Relaxed structures from a DFT study of these cases:
- tetrakis(dimethylamido)zirconium adsorbed on a full inhibitor layer of acetylacetone (enol) (bound by Hacac → C5H7O2* + ½ H2; 2.7 per nm²) on bare W(110)
- the reaction Zr(NMe2)4 → C8H23N4Zr* + H* (by C-H scission; Zr(NMe2)4 = tetrakis(dimethylamido)zirconium) at a full inhibitor layer of acetylacetone (enol) (bound by Hacac → C5H7O2* + ½ H2; 2.7 per nm²) on bare W(110)
- the reaction Zr(NMe2)4 → Zr(NMe2)3* + NMe2* (Zr(NMe2)4 = tetrakis(dimethylamido)zirconium) at a full inhibitor layer of acetylacetone (enol) (bound by Hacac → C5H7O2* + ½ H2; 2.7 per nm²) on bare W(110)
- the reaction [C5H7O2]* + Zr(NMe2)4 → NMe2* + [C5H7O2]Zr(NMe2)3* (Zr(NMe2)4 = tetrakis(dimethylamido)zirconium) at a full inhibitor layer of acetylacetone (enol) (bound by Hacac → C5H7O2* + ½ H2; 2.7 per nm²) on bare W(110)
- tetrakis(dimethylamido)zirconium adsorbed on a full inhibitor layer of acetylacetone (enol) (bound by Hacac → C5H7O2* + ½ H2; 2.7 per nm²), less one molecule per cell, on bare W(110)
- the reaction Zr(NMe2)4 → C8H23N4Zr* + H* (by C-H scission; Zr(NMe2)4 = tetrakis(dimethylamido)zirconium) at a full inhibitor layer of acetylacetone (enol) (bound by Hacac → C5H7O2* + ½ H2; 2.7 per nm²), less one molecule per cell, on bare W(110)

They can include metastable forms and reference structures, such as a clean host or a free molecule. Learned potentials proposed many of the starting structures, and made any amorphous part.

A slab (C28H52N4O8W84Zr), relaxed in r2SCAN+rVV10 with the first 42 atoms held:
177
Lattice="12.9382 0 0 -5.9863 11.47 0 0 0 30" pbc="T T F"
W 3.862 0.273 6
W 11.586 0.819 6
W 6.373 1.365 6
W 1.159 1.912 6
W 8.883 2.458 6
W 3.669 3.004 6
W -1.545 3.55 6
W 6.179 4.096 6
W 0.965 4.643 6
W 8.69 5.189 6
W 3.476 5.735 6
W -1.738 6.281 6
W 5.986 6.827 6
W 0.772 7.374 6
W 8.497 7.92 6
W 3.283 8.466 6
W -1.931 9.012 6
W 5.793 9.558 6
W 0.579 10.104 6
W -4.635 10.651 6
W 3.09 11.197 6
W 0 0 8.235
W 7.724 0.546 8.235
W 2.51 1.092 8.235
W 10.235 1.639 8.235
W 5.021 2.185 8.235
W -0.193 2.731 8.235
W 7.531 3.277 8.235
W 2.317 3.823 8.235
W 10.042 4.37 8.235
W 4.828 4.916 8.235
W -0.386 5.462 8.235
W 7.338 6.008 8.235
W 2.124 6.554 8.235
W -3.09 7.101 8.235
W 4.635 7.647 8.235
W -0.579 8.193 8.235
W 7.145 8.739 8.235
W 1.931 9.285 8.235
W -3.283 9.832 8.235
W 4.441 10.378 8.235
W -0.772 10.924 8.235
W 8.668 5.19 10.445
W 0.753 7.373 10.432
W -1.92 8.996 10.449
W 5.781 9.562 10.44
W 3.841 0.277 10.464
W 11.599 0.827 10.45
W 6.367 1.346 10.517
W 1.154 1.894 10.501
W 8.861 2.456 10.466
W 3.655 3.007 10.47
W -1.542 3.53 10.496
W 6.164 4.062 10.493
W 0.946 4.643 10.465
W 3.476 5.714 10.51
W -1.753 6.258 10.464
W 5.981 6.82 10.468
W 8.516 7.924 10.491
W 3.268 8.442 10.458
W 0.599 10.115 10.483
W -4.637 10.632 10.517
W 3.102 11.187 10.451
W 4.438 10.297 12.532
W 2.521 1.032 12.62
W 7.559 3.254 12.636
W -0.386 5.464 12.627
W 7.358 5.965 12.591
W 2.066 6.569 12.643
W -0.571 8.144 12.564
W -0.811 10.883 12.645
W 7.865 0.51 12.71
W 10.21 1.598 12.659
W -0.135 2.776 12.725
W 2.271 3.784 12.719
W 9.983 4.363 12.672
W 4.917 4.951 12.716
W -3.097 7.093 12.68
W 4.671 7.618 12.679
W 7.051 8.7 12.655
W 1.894 9.277 12.673
W -3.164 9.789 12.726
W 4.98 2.102 12.81
W 6.904 11.389 12.82
O 11.977 1.487 14.132
O 7.496 1.896 14.248
O 4.121 3.727 14.156
O -0.604 4.188 14.29
O 4.545 6.387 14.347
O -3.543 8.429 14.317
O 1.495 10.639 14.319
O -3.597 11.175 14.276
C 2.363 5.32 14.617
C 3.163 6.56 14.628
C 8.011 8.445 14.648
C 5.506 0.551 14.745
C 10.683 1.639 14.733
C 6.142 1.88 14.696
C 10.234 3.019 14.742
C -1.975 4.28 14.684
C 0.112 10.688 14.652
C -4.941 11.101 14.749
C 2.843 3.936 14.772
C 7.422 9.758 14.822
H 1.425 5.427 15.159
H 7.88 6.363 15.174
H 4.585 0.54 15.325
H 9.277 3.108 15.251
H -0.024 8.659 15.349
H 6.505 9.725 15.404
H 4.633 11.135 15.542
H -1.721 6.219 15.553
C 7.617 7.346 15.595
H 3.419 8.469 15.584
H 0.835 1.559 15.678
H 6.265 3.771 15.703
C -0.285 9.67 15.686
C 10.331 0.684 15.823
C -2.125 5.24 15.829
H 6.538 7.349 15.762
C 2.973 7.491 15.795
C 6.061 2.723 15.936
H -1.362 9.698 15.854
C 0.861 0.509 15.955
H 9.247 0.688 15.953
H 1.912 7.64 15.999
H 2.952 2.224 16.053
C 2.681 3.278 16.098
H 9.764 5.367 16.091
H 5.089 2.659 16.413
H 1.639 3.355 16.411
H -0.067 0.268 16.469
H 6.816 2.369 16.649
H 8.139 7.441 16.559
H 0.233 9.86 16.636
H 1.689 0.346 16.651
H -1.587 4.873 16.714
H 3.449 7.074 16.691
H 10.801 0.942 16.78
H 3.298 3.778 16.854
H -3.483 9.431 16.947
H 7.846 4.787 17.194
H 5.436 5.542 17.166
H -2.155 7.424 17.661
H 6.111 8.719 17.667
C -3.711 9.578 18.016
H -4.681 10.078 18.082
H 5.712 10.352 18.222
C 7.8 4.862 18.291
C 5.501 5.547 18.267
H 4.494 9.06 18.292
C 5.563 9.282 18.439
H -2.953 10.273 18.415
H 5.166 4.557 18.614
H 8.807 5.115 18.644
H 4.792 6.289 18.643
H 7.561 3.858 18.675
N 6.836 5.846 18.731
C -2.451 7.665 18.694
N -3.733 8.331 18.745
H -1.652 8.292 19.121
H -2.47 6.731 19.264
Zr 7.532 7.537 19.683
N 6.022 8.92 19.764
H 5.427 10.707 20.722
H 4.232 9.404 20.776
C 5.311 9.616 20.808
N 8.116 6.941 21.563
H 7.134 5.095 21.654
H -3.651 8.677 21.759
H 5.686 9.312 21.786
C 7.815 5.706 22.25
C -3.896 7.766 22.313
H 8.724 5.114 22.443
H -2.952 7.238 22.516
H 7.34 5.89 23.225
H 8.624 8.069 23.285

A slab (C28H52N4O8W84Zr), relaxed in r2SCAN+rVV10 with the first 42 atoms held:
177
Lattice="12.9382 0 0 -5.9863 11.47 0 0 0 30" pbc="T T F"
W 3.862 0.273 6
W 11.586 0.819 6
W 6.373 1.365 6
W 1.159 1.912 6
W 8.883 2.458 6
W 3.669 3.004 6
W -1.545 3.55 6
W 6.179 4.096 6
W 0.965 4.643 6
W 8.69 5.189 6
W 3.476 5.735 6
W -1.738 6.281 6
W 5.986 6.827 6
W 0.772 7.374 6
W 8.497 7.92 6
W 3.283 8.466 6
W -1.931 9.012 6
W 5.793 9.558 6
W 0.579 10.104 6
W -4.635 10.651 6
W 3.09 11.197 6
W 0 0 8.235
W 7.724 0.546 8.235
W 2.51 1.092 8.235
W 10.235 1.639 8.235
W 5.021 2.185 8.235
W -0.193 2.731 8.235
W 7.531 3.277 8.235
W 2.317 3.823 8.235
W 10.042 4.37 8.235
W 4.828 4.916 8.235
W -0.386 5.462 8.235
W 7.338 6.008 8.235
W 2.124 6.554 8.235
W -3.09 7.101 8.235
W 4.635 7.647 8.235
W -0.579 8.193 8.235
W 7.145 8.739 8.235
W 1.931 9.285 8.235
W -3.283 9.832 8.235
W 4.441 10.378 8.235
W -0.772 10.924 8.235
W 8.668 5.19 10.445
W 0.753 7.373 10.433
W -1.92 8.997 10.449
W 5.781 9.562 10.439
W 3.842 0.277 10.464
W 11.599 0.827 10.45
W 6.368 1.347 10.516
W 1.154 1.894 10.5
W 8.86 2.457 10.465
W 3.655 3.007 10.47
W -1.542 3.531 10.495
W 6.163 4.063 10.493
W 0.945 4.642 10.465
W 3.476 5.715 10.51
W -1.753 6.259 10.464
W 5.981 6.821 10.468
W 8.517 7.924 10.491
W 3.268 8.443 10.458
W 0.599 10.115 10.483
W -4.637 10.632 10.517
W 3.103 11.188 10.451
W 4.438 10.297 12.531
W 2.523 1.033 12.62
W 7.559 3.254 12.637
W -0.386 5.464 12.628
W 7.357 5.965 12.591
W 2.068 6.568 12.641
W -0.571 8.143 12.564
W -0.81 10.884 12.645
W 7.865 0.511 12.709
W 10.211 1.598 12.659
W -0.133 2.775 12.724
W 2.271 3.783 12.718
W 9.983 4.363 12.67
W 4.915 4.953 12.716
W -3.096 7.093 12.68
W 4.67 7.617 12.68
W 7.052 8.7 12.656
W 1.894 9.277 12.673
W -3.162 9.788 12.727
W 4.981 2.103 12.81
W 6.906 11.387 12.818
O 11.977 1.487 14.132
O 7.502 1.897 14.25
O 4.127 3.728 14.158
O -0.598 4.187 14.292
O 4.549 6.388 14.349
O -3.543 8.432 14.319
O 1.494 10.64 14.318
O -3.593 11.179 14.275
C 2.366 5.321 14.615
C 3.167 6.56 14.628
C 8.011 8.449 14.646
C 5.507 0.556 14.743
C 10.683 1.642 14.733
C 6.147 1.883 14.695
C 10.236 3.022 14.743
C -1.969 4.28 14.682
C 0.111 10.692 14.652
C -4.937 11.108 14.745
C 2.847 3.937 14.771
C 7.42 9.767 14.809
H 1.429 5.428 15.158
H 7.879 6.374 15.199
H 4.588 0.548 15.326
H 9.281 3.114 15.254
H -0.024 8.666 15.357
H 6.503 9.735 15.39
H -1.713 6.221 15.548
H 4.634 11.138 15.542
C 7.617 7.363 15.608
H 3.425 8.468 15.586
H 0.841 1.563 15.68
H 6.277 3.774 15.701
C -0.287 9.678 15.688
C 10.33 0.686 15.823
C -2.121 5.244 15.825
H 6.539 7.367 15.775
C 2.972 7.493 15.793
C 6.066 2.727 15.935
H -1.365 9.705 15.854
C 0.863 0.511 15.953
H 9.246 0.689 15.951
H 1.91 7.647 15.986
H 2.954 2.227 16.056
C 2.683 3.281 16.098
H 9.767 5.375 16.083
H 5.092 2.669 16.409
H 1.642 3.359 16.41
H -0.067 0.271 16.465
H 8.14 7.471 16.57
H 0.227 9.873 16.64
H 1.689 0.344 16.651
H 6.816 2.37 16.651
H -1.588 4.877 16.714
H 3.437 7.073 16.694
H 10.799 0.945 16.781
H 3.3 3.783 16.853
H -3.505 9.476 16.981
H 5.441 5.552 17.144
H 7.851 4.787 17.198
H -2.191 7.437 17.634
H 6.15 8.779 17.669
C -3.708 9.606 18.058
C 5.497 5.563 18.245
H -4.665 10.124 18.154
C 7.79 4.865 18.295
H 4.513 9.078 18.26
H 5.714 10.387 18.264
C 5.574 9.309 18.442
H -2.927 10.278 18.453
H 5.153 4.576 18.594
H 4.788 6.31 18.611
H 7.54 3.864 18.678
H 8.795 5.111 18.66
N 6.828 5.857 18.721
C -2.467 7.661 18.677
N -3.738 8.346 18.763
H -1.652 8.266 19.106
H -2.492 6.715 19.227
Zr 7.524 7.541 19.684
N 6.002 8.911 19.767
H 4.179 9.339 20.742
C 5.254 9.562 20.814
H 5.359 10.656 20.77
N 8.084 6.935 21.569
H 6.987 5.153 21.654
H -3.573 8.59 21.774
H 5.603 9.228 21.792
C 7.699 5.721 22.255
C -3.882 7.697 22.326
H 8.567 5.074 22.456
H -2.976 7.108 22.537
H 7.229 5.937 23.226
H 8.652 8.026 23.295

A slab (C20H28O8W84), relaxed in r2SCAN+rVV10 with the first 42 atoms held:
140
Lattice="12.9382 0 0 -5.9863 11.47 0 0 0 25" pbc="T T F"
W 3.862 0.273 6
W 11.586 0.819 6
W 6.373 1.365 6
W 1.159 1.912 6
W 8.883 2.458 6
W 3.669 3.004 6
W -1.545 3.55 6
W 6.179 4.096 6
W 0.965 4.643 6
W 8.69 5.189 6
W 3.476 5.735 6
W -1.738 6.281 6
W 5.986 6.827 6
W 0.772 7.374 6
W 8.497 7.92 6
W 3.283 8.466 6
W -1.931 9.012 6
W 5.793 9.558 6
W 0.579 10.104 6
W -4.635 10.651 6
W 3.09 11.197 6
W 0 0 8.235
W 7.724 0.546 8.235
W 2.51 1.092 8.235
W 10.235 1.639 8.235
W 5.021 2.185 8.235
W -0.193 2.731 8.235
W 7.531 3.277 8.235
W 2.317 3.823 8.235
W 10.042 4.37 8.235
W 4.828 4.916 8.235
W -0.386 5.462 8.235
W 7.338 6.008 8.235
W 2.124 6.554 8.235
W -3.09 7.101 8.235
W 4.635 7.647 8.235
W -0.579 8.193 8.235
W 7.145 8.739 8.235
W 1.931 9.285 8.235
W -3.283 9.832 8.235
W 4.441 10.378 8.235
W -0.772 10.924 8.235
W 8.669 5.189 10.446
W 0.753 7.374 10.431
W -1.92 8.997 10.449
W 5.781 9.562 10.439
W 3.84 0.278 10.465
W 11.599 0.826 10.451
W 6.367 1.347 10.515
W 1.152 1.893 10.501
W 8.861 2.457 10.465
W 3.654 3.007 10.47
W -1.541 3.53 10.497
W 6.162 4.064 10.491
W 0.945 4.642 10.464
W 3.475 5.714 10.51
W -1.753 6.257 10.464
W 5.98 6.82 10.467
W 8.516 7.924 10.491
W 3.268 8.443 10.458
W 0.598 10.115 10.482
W -4.637 10.631 10.519
W 3.102 11.187 10.45
W 4.438 10.299 12.531
W 2.519 1.033 12.622
W 7.558 3.256 12.634
W -0.386 5.468 12.623
W 7.357 5.964 12.589
W 2.064 6.568 12.643
W -0.572 8.146 12.561
W -0.81 10.889 12.647
W 7.862 0.512 12.704
W 10.209 1.597 12.654
W -0.133 2.773 12.731
W 2.266 3.785 12.715
W 9.98 4.362 12.679
W 4.916 4.952 12.715
W -3.095 7.091 12.68
W 4.67 7.619 12.678
W 7.05 8.694 12.658
W 1.893 9.279 12.674
W -3.16 9.789 12.727
W 4.981 2.107 12.808
W 6.908 11.385 12.828
O 11.997 1.485 14.148
O 7.509 1.902 14.249
O 4.127 3.726 14.157
O -0.627 4.193 14.282
O 4.539 6.386 14.341
O -3.541 8.427 14.314
O 1.49 10.647 14.316
O -3.598 11.172 14.275
C 2.361 5.312 14.615
C 3.157 6.555 14.627
C 8.014 8.432 14.646
C 5.509 0.574 14.742
C 10.696 1.624 14.729
C 6.157 1.898 14.695
C 10.231 2.996 14.742
C -1.998 4.269 14.689
C 0.107 10.705 14.651
C -4.941 11.092 14.75
C 2.846 3.929 14.766
C 7.412 9.749 14.787
H 9.272 3.07 15.248
H 1.424 5.415 15.158
H 4.591 0.571 15.326
H 7.919 6.379 15.282
H -0.026 8.683 15.362
H 6.5 9.712 15.374
H 4.644 11.112 15.513
H -1.801 6.208 15.591
C 7.638 7.376 15.648
H 3.411 8.458 15.594
H 6.297 3.794 15.705
C -0.29 9.695 15.692
C 10.332 0.655 15.804
H 0.885 1.504 15.779
H 6.561 7.375 15.816
C 2.97 7.478 15.801
H 9.248 0.652 15.919
C 6.079 2.747 15.936
C -2.153 5.206 15.854
H -1.368 9.723 15.857
C 0.865 0.44 15.995
H 2.947 2.208 16.036
H 1.909 7.621 16.008
C 2.675 3.262 16.086
H 9.738 5.277 16.146
H 5.102 2.691 16.404
H 1.631 3.337 16.391
H -0.085 0.209 16.472
H 8.157 7.543 16.602
H 0.227 9.894 16.641
H 1.667 0.201 16.704
H 6.824 2.382 16.654
H -1.577 4.842 16.715
H 3.45 7.057 16.693
H 10.79 0.903 16.77
H 3.285 3.756 16.852

A slab (C28H52N4O8W84Zr), relaxed in r2SCAN+rVV10 with the first 42 atoms held:
177
Lattice="12.9382 0 0 -5.9863 11.47 0 0 0 30" pbc="T T F"
W 3.862 0.273 6
W 11.586 0.819 6
W 6.373 1.365 6
W 1.159 1.912 6
W 8.883 2.458 6
W 3.669 3.004 6
W -1.545 3.55 6
W 6.179 4.096 6
W 0.965 4.643 6
W 8.69 5.189 6
W 3.476 5.735 6
W -1.738 6.281 6
W 5.986 6.827 6
W 0.772 7.374 6
W 8.497 7.92 6
W 3.283 8.466 6
W -1.931 9.012 6
W 5.793 9.558 6
W 0.579 10.104 6
W -4.635 10.651 6
W 3.09 11.197 6
W 0 0 8.235
W 7.724 0.546 8.235
W 2.51 1.092 8.235
W 10.235 1.639 8.235
W 5.021 2.185 8.235
W -0.193 2.731 8.235
W 7.531 3.277 8.235
W 2.317 3.823 8.235
W 10.042 4.37 8.235
W 4.828 4.916 8.235
W -0.386 5.462 8.235
W 7.338 6.008 8.235
W 2.124 6.554 8.235
W -3.09 7.101 8.235
W 4.635 7.647 8.235
W -0.579 8.193 8.235
W 7.145 8.739 8.235
W 1.931 9.285 8.235
W -3.283 9.832 8.235
W 4.441 10.378 8.235
W -0.772 10.924 8.235
W 8.667 5.19 10.446
W 0.751 7.373 10.43
W -1.922 9.002 10.448
W 5.785 9.558 10.428
W 3.842 0.281 10.466
W 11.595 0.828 10.464
W 6.369 1.352 10.505
W 1.154 1.893 10.5
W 8.865 2.461 10.471
W 3.657 3.008 10.476
W -1.542 3.534 10.496
W 6.165 4.063 10.49
W 0.944 4.645 10.46
W 3.475 5.715 10.509
W -1.754 6.262 10.459
W 5.979 6.819 10.465
W 8.517 7.926 10.491
W 3.267 8.445 10.463
W 0.598 10.113 10.476
W -4.639 10.636 10.522
W 3.102 11.192 10.458
W 4.467 10.263 12.531
W 2.528 1.029 12.63
W -0.387 5.467 12.628
W 7.354 5.964 12.586
W 2.069 6.576 12.643
W -0.578 8.149 12.557
W 7.807 0.523 12.697
W 10.212 1.624 12.676
W -0.131 2.777 12.719
W 7.56 3.255 12.652
W 2.261 3.778 12.706
W 9.989 4.384 12.665
W 4.918 4.944 12.715
W -3.098 7.099 12.675
W 4.672 7.61 12.683
W 7.05 8.702 12.655
W 1.867 9.275 12.675
W -3.161 9.788 12.73
W -0.798 10.89 12.651
W 5.013 2.107 12.808
W 6.936 11.388 12.813
H 9.541 0.137 13.569
O 12.016 1.529 14.182
O 4.149 3.717 14.165
O 7.542 1.904 14.298
O -0.558 4.231 14.318
O -3.526 8.423 14.332
O 1.478 10.645 14.344
O -3.566 11.176 14.301
O 4.535 6.388 14.358
C 2.364 5.292 14.602
C 3.148 6.542 14.621
C 8.026 8.433 14.639
C 6.18 1.908 14.706
C -1.936 4.35 14.671
C 0.097 10.716 14.665
C -4.921 11.098 14.741
C 5.514 0.592 14.763
C 10.752 1.736 14.764
C 10.275 3.094 14.758
C 2.86 3.914 14.752
C 7.427 9.753 14.785
H 1.423 5.383 15.142
H 7.912 6.369 15.23
H 4.594 0.6 15.343
H 9.316 3.176 15.261
H -0.053 8.695 15.372
H 6.504 9.722 15.36
H -1.739 6.304 15.548
H 4.66 11.218 15.525
C 7.63 7.359 15.616
H 3.334 8.453 15.576
H 6.318 3.81 15.708
C -0.321 9.707 15.699
C 10.345 0.761 15.812
H 0.879 1.51 15.772
C -2.101 5.308 15.821
H 6.549 7.353 15.765
C 2.922 7.462 15.789
H -1.401 9.736 15.848
H 9.258 0.772 15.909
C 6.073 2.768 15.938
C 0.863 0.445 15.986
H 2.937 2.193 16.029
H 1.855 7.572 15.985
C 2.667 3.249 16.07
H 9.787 5.392 16.102
H 1.616 3.331 16.348
H -0.093 0.205 16.449
H 5.081 2.734 16.375
H 8.141 7.494 16.582
H 1.66 0.213 16.707
H 6.788 2.396 16.683
H -1.532 4.952 16.693
H 3.406 7.059 16.691
H 0.184 9.903 16.658
H 10.787 0.991 16.791
H 3.261 3.746 16.848
H 5.241 8.602 17.234
H 9.007 2.749 17.48
H 3.862 9.818 17.559
C 4.883 9.498 17.733
H 7.498 9.565 17.696
H 7.995 0.432 17.817
H -0.666 2.221 17.983
H 1.046 2.163 18.398
N 5.665 10.202 18.529
C 9.205 2.75 18.561
H 10.087 3.368 18.741
C 7.033 9.705 18.677
C 0.054 2.422 18.79
C 8.26 0.548 18.878
H 8.347 3.233 19.049
H 0.033 3.505 18.976
N 9.412 1.411 19.067
H 7.04 8.745 19.203
H -5.303 10.423 19.238
H 2.473 11.012 19.278
H 7.375 0.931 19.405
Zr 11.053 0.444 19.765
N -0.269 1.661 19.984
H 1.689 1.615 20.773
C 0.664 1.893 21.06
H 0.685 2.952 21.354
H 6.564 10.264 21.573
N 4.63 11.098 21.585
H 8.65 0.281 21.881
H 0.385 1.308 21.939
C 5.658 10.277 22.191
H 5.332 9.234 22.312
C 3.42 11.136 22.373
H 3 10.129 22.52
H 5.948 10.652 23.183
H 9.589 0.09 23.37

A slab (C28H52N4O8W84Zr), relaxed in r2SCAN+rVV10 with the first 42 atoms held:
177
Lattice="12.9382 0 0 -5.9863 11.47 0 0 0 30" pbc="T T F"
W 3.862 0.273 6
W 11.586 0.819 6
W 6.373 1.365 6
W 1.159 1.912 6
W 8.883 2.458 6
W 3.669 3.004 6
W -1.545 3.55 6
W 6.179 4.096 6
W 0.965 4.643 6
W 8.69 5.189 6
W 3.476 5.735 6
W -1.738 6.281 6
W 5.986 6.827 6
W 0.772 7.374 6
W 8.497 7.92 6
W 3.283 8.466 6
W -1.931 9.012 6
W 5.793 9.558 6
W 0.579 10.104 6
W -4.635 10.651 6
W 3.09 11.197 6
W 0 0 8.235
W 7.724 0.546 8.235
W 2.51 1.092 8.235
W 10.235 1.639 8.235
W 5.021 2.185 8.235
W -0.193 2.731 8.235
W 7.531 3.277 8.235
W 2.317 3.823 8.235
W 10.042 4.37 8.235
W 4.828 4.916 8.235
W -0.386 5.462 8.235
W 7.338 6.008 8.235
W 2.124 6.554 8.235
W -3.09 7.101 8.235
W 4.635 7.647 8.235
W -0.579 8.193 8.235
W 7.145 8.739 8.235
W 1.931 9.285 8.235
W -3.283 9.832 8.235
W 4.441 10.378 8.235
W -0.772 10.924 8.235
W 8.667 5.191 10.446
W 0.751 7.372 10.431
W -1.922 9.002 10.449
W 5.784 9.557 10.427
W 3.842 0.281 10.466
W 11.595 0.827 10.463
W 6.369 1.352 10.504
W 1.152 1.894 10.502
W 8.865 2.46 10.47
W 3.656 3.007 10.476
W -1.542 3.535 10.496
W 6.164 4.063 10.491
W 0.944 4.644 10.462
W 3.475 5.714 10.511
W -1.754 6.262 10.46
W 5.98 6.819 10.465
W 8.517 7.927 10.492
W 3.267 8.444 10.464
W 0.596 10.113 10.476
W -4.639 10.636 10.521
W 3.102 11.191 10.459
W 4.464 10.26 12.531
W 2.53 1.029 12.632
W 7.561 3.254 12.65
W -0.387 5.465 12.629
W 7.355 5.964 12.584
W 2.071 6.574 12.645
W -0.578 8.148 12.556
W -0.798 10.892 12.649
W 7.807 0.52 12.694
W 10.215 1.623 12.675
W -0.137 2.778 12.721
W 2.264 3.775 12.713
W 9.991 4.382 12.663
W 4.917 4.941 12.715
W -3.101 7.099 12.677
W 4.672 7.608 12.683
W 7.05 8.706 12.658
W 1.867 9.273 12.676
W -3.161 9.79 12.726
W 5.015 2.106 12.809
W 6.936 11.386 12.81
H 9.542 0.136 13.566
O 11.999 1.528 14.181
O 4.144 3.715 14.164
O 7.545 1.903 14.29
O -0.555 4.232 14.323
O -3.53 8.434 14.33
O 1.475 10.643 14.344
O -3.546 11.183 14.305
O 4.54 6.382 14.357
C 2.365 5.296 14.605
C 3.155 6.542 14.624
C 8.02 8.453 14.635
C 6.186 1.909 14.707
C -1.93 4.357 14.675
C 0.093 10.717 14.662
C -4.905 11.121 14.731
C 5.515 0.594 14.761
C 10.737 1.742 14.768
C 10.275 3.107 14.774
C 2.858 3.916 14.762
C 7.425 9.783 14.77
H 1.426 5.392 15.145
H 4.593 0.605 15.339
H 9.313 3.197 15.27
H 7.934 6.403 15.266
H -0.063 8.695 15.366
H 6.505 9.76 15.352
H -1.752 6.342 15.479
H 4.606 11.218 15.518
C 7.623 7.393 15.627
H 3.371 8.448 15.581
H 0.912 1.547 15.728
H 6.312 3.814 15.706
H 6.539 7.367 15.746
C -0.333 9.707 15.692
C 10.313 0.766 15.812
C -2.099 5.352 15.792
C 2.94 7.464 15.793
H -1.415 9.737 15.832
H 9.224 0.8 15.895
C 6.096 2.767 15.943
C 0.875 0.488 15.962
H 1.874 7.593 15.984
H 2.97 2.214 16.063
C 2.694 3.268 16.094
H 9.79 5.433 16.078
H -0.092 0.273 16.417
H 5.118 2.712 16.41
H 1.65 3.347 16.4
H 8.104 7.558 16.603
H 1.661 0.258 16.694
H 6.844 2.409 16.664
H -1.519 5.041 16.673
H 3.415 7.052 16.695
H 0.163 9.902 16.655
H 10.757 0.985 16.792
H 3.306 3.78 16.849
H -0.707 2.719 17.341
H 5.457 8.522 17.261
H 9.789 3.209 17.558
H 3.949 9.568 17.608
H 7.613 9.775 17.711
C 5.005 9.374 17.76
H 8.687 0.237 18
C -0.677 2.59 18.433
N 5.711 10.17 18.543
H 0.1 1.844 18.649
C 9.919 3.104 18.644
H 1.68 10.381 18.566
C 7.125 9.833 18.689
C 2.086 11.364 18.844
H 7.231 0.597 18.925
H -0.351 3.544 18.873
N 10.978 2.17 18.964
H 10.136 4.105 19.042
H 8.971 2.769 19.072
H 7.236 8.863 19.185
H -5.304 10.59 19.288
Zr 10.806 0.299 19.751
N 2.868 11.303 20.066
H 1.678 9.858 21.045
C 2.097 10.862 21.204
H 7.242 0.069 21.404
N 11.873 0.26 21.485
H 5.212 9.735 21.552
H -0.226 2.163 21.658
C 5.835 10.433 22.13
H 2.723 10.832 22.099
C -0.238 1.21 22.189
H 6.832 9.978 22.217
H 0.798 0.854 22.283
H 5.403 10.491 23.14
H -0.611 1.393 23.207
